Relaxed structures: Li(110) on Ta2C(01−11) (anti-CdI2 structure)

The metal film is strained to fit the substrate, and the learned potential PET-MAD placed it. DFT then relaxed the substrate's upper half and the film's two nearest planes, with the rest of the film rigid.

The strained film alone (32 Li atoms), relaxed in r2SCAN+rVV10:
32
Lattice="1.5514 5.6171 0 -10.8599 5.6171 0 0 0 27.9564" pbc="T T F"
Li -7.44 5.334 15.127
Li -2.03 2.454 15.169
Li -4.764 3.857 15.216
Li 0.19 4.513 15.198
Li -2.543 5.87 15.208
Li -10.157 6.734 15.179
Li -5.215 7.287 15.181
Li -7.899 8.754 15.196
Li 0.034 6.383 17.537
Li -2.677 7.764 17.529
Li -5.403 9.18 17.475
Li -8.118 10.597 17.524
Li 0.659 2.819 17.563
Li -2.047 4.217 17.554
Li -4.782 5.651 17.57
Li -7.495 7.052 17.552
Li -1.64 2.556 19.973
Li -4.355 3.961 19.973
Li 0.493 4.663 19.973
Li -7.07 5.365 19.973
Li -2.222 6.067 19.973
Li -9.785 6.769 19.973
Li -4.937 7.471 19.973
Li -7.652 8.876 19.973
Li -1.349 0.801 22.43
Li -4.064 2.205 22.43
Li 0.784 2.907 22.43
Li -6.779 3.61 22.43
Li -1.931 4.312 22.43
Li -9.494 5.014 22.43
Li -4.646 5.716 22.43
Li -7.361 7.12 22.43

The substrate's slab alone (16 C and 32 Ta atoms), relaxed in r2SCAN+rVV10:
48
Lattice="1.5514 5.6171 0 -10.8599 5.6171 0 0 0 27.9564" pbc="T T F"
C -3.103 2.546 5.5
C 0 2.546 5.5
C -7.757 8.163 5.5
C -4.654 8.163 5.5
Ta -1.551 1.054 5.564
Ta -9.308 6.671 5.564
Ta -6.205 6.671 5.564
Ta -3.102 6.671 5.564
Ta -7.757 4.025 5.847
Ta -4.654 4.025 5.847
Ta -1.551 4.025 5.847
Ta -9.308 9.642 5.847
Ta -3.103 2.325 7.819
Ta 0 2.325 7.819
Ta -7.757 7.942 7.819
Ta -4.654 7.942 7.819
C -4.654 3.856 7.987
C -1.551 3.856 7.987
C -9.309 9.473 7.987
C -6.206 9.473 7.987
Ta -9.309 5.385 8.175
Ta -6.206 5.385 8.175
Ta -3.103 5.385 8.175
Ta 0 5.385 8.175
Ta -4.654 3.613 10.16
Ta -1.551 3.613 10.16
Ta -9.309 9.23 10.16
Ta -6.206 9.23 10.16
C -9.309 5.142 10.347
C -6.206 5.142 10.347
C -3.103 5.142 10.347
C 0 5.142 10.347
Ta 0 1.056 10.515
Ta -7.757 6.674 10.515
Ta -4.654 6.674 10.515
Ta -1.551 6.674 10.515
Ta -9.308 4.973 12.488
Ta -6.205 4.973 12.488
Ta -3.103 4.973 12.488
Ta 0 4.973 12.488
C 0 0.836 12.835
Ta -1.551 2.327 12.77
C -7.757 6.453 12.835
C -4.654 6.453 12.835
C -1.551 6.453 12.835
Ta -9.309 7.945 12.77
Ta -6.206 7.945 12.77
Ta -3.103 7.945 12.77

The strained film alone (32 Li atoms), relaxed in r2SCAN+rVV10:
32
Lattice="1.5514 5.6171 0 -10.8599 5.6171 0 0 0 27.9564" pbc="T T F"
Li -1.264 2.945 15.231
Li -3.979 4.35 15.231
Li 0.869 5.052 15.231
Li -6.694 5.754 15.231
Li -1.846 6.456 15.231
Li -9.409 7.158 15.231
Li -4.561 7.86 15.231
Li -7.276 9.264 15.231
Li -0.968 1.188 17.593
Li -3.683 2.592 17.593
Li -6.398 3.997 17.593
Li -1.55 4.699 17.593
Li -9.113 5.401 17.593
Li -4.265 6.103 17.593
Li -6.98 7.507 17.593
Li -9.695 8.912 17.593
Li -1.26 2.941 20.029
Li -3.975 4.346 20.029
Li 0.873 5.048 20.029
Li -6.69 5.75 20.029
Li -1.842 6.452 20.029
Li -9.405 7.154 20.029
Li -4.557 7.856 20.029
Li -7.272 9.261 20.029
Li -0.969 1.186 22.486
Li -3.684 2.59 22.486
Li -6.399 3.995 22.486
Li -1.551 4.697 22.486
Li -9.114 5.399 22.486
Li -4.266 6.101 22.486
Li -6.981 7.505 22.486
Li -9.696 8.909 22.486
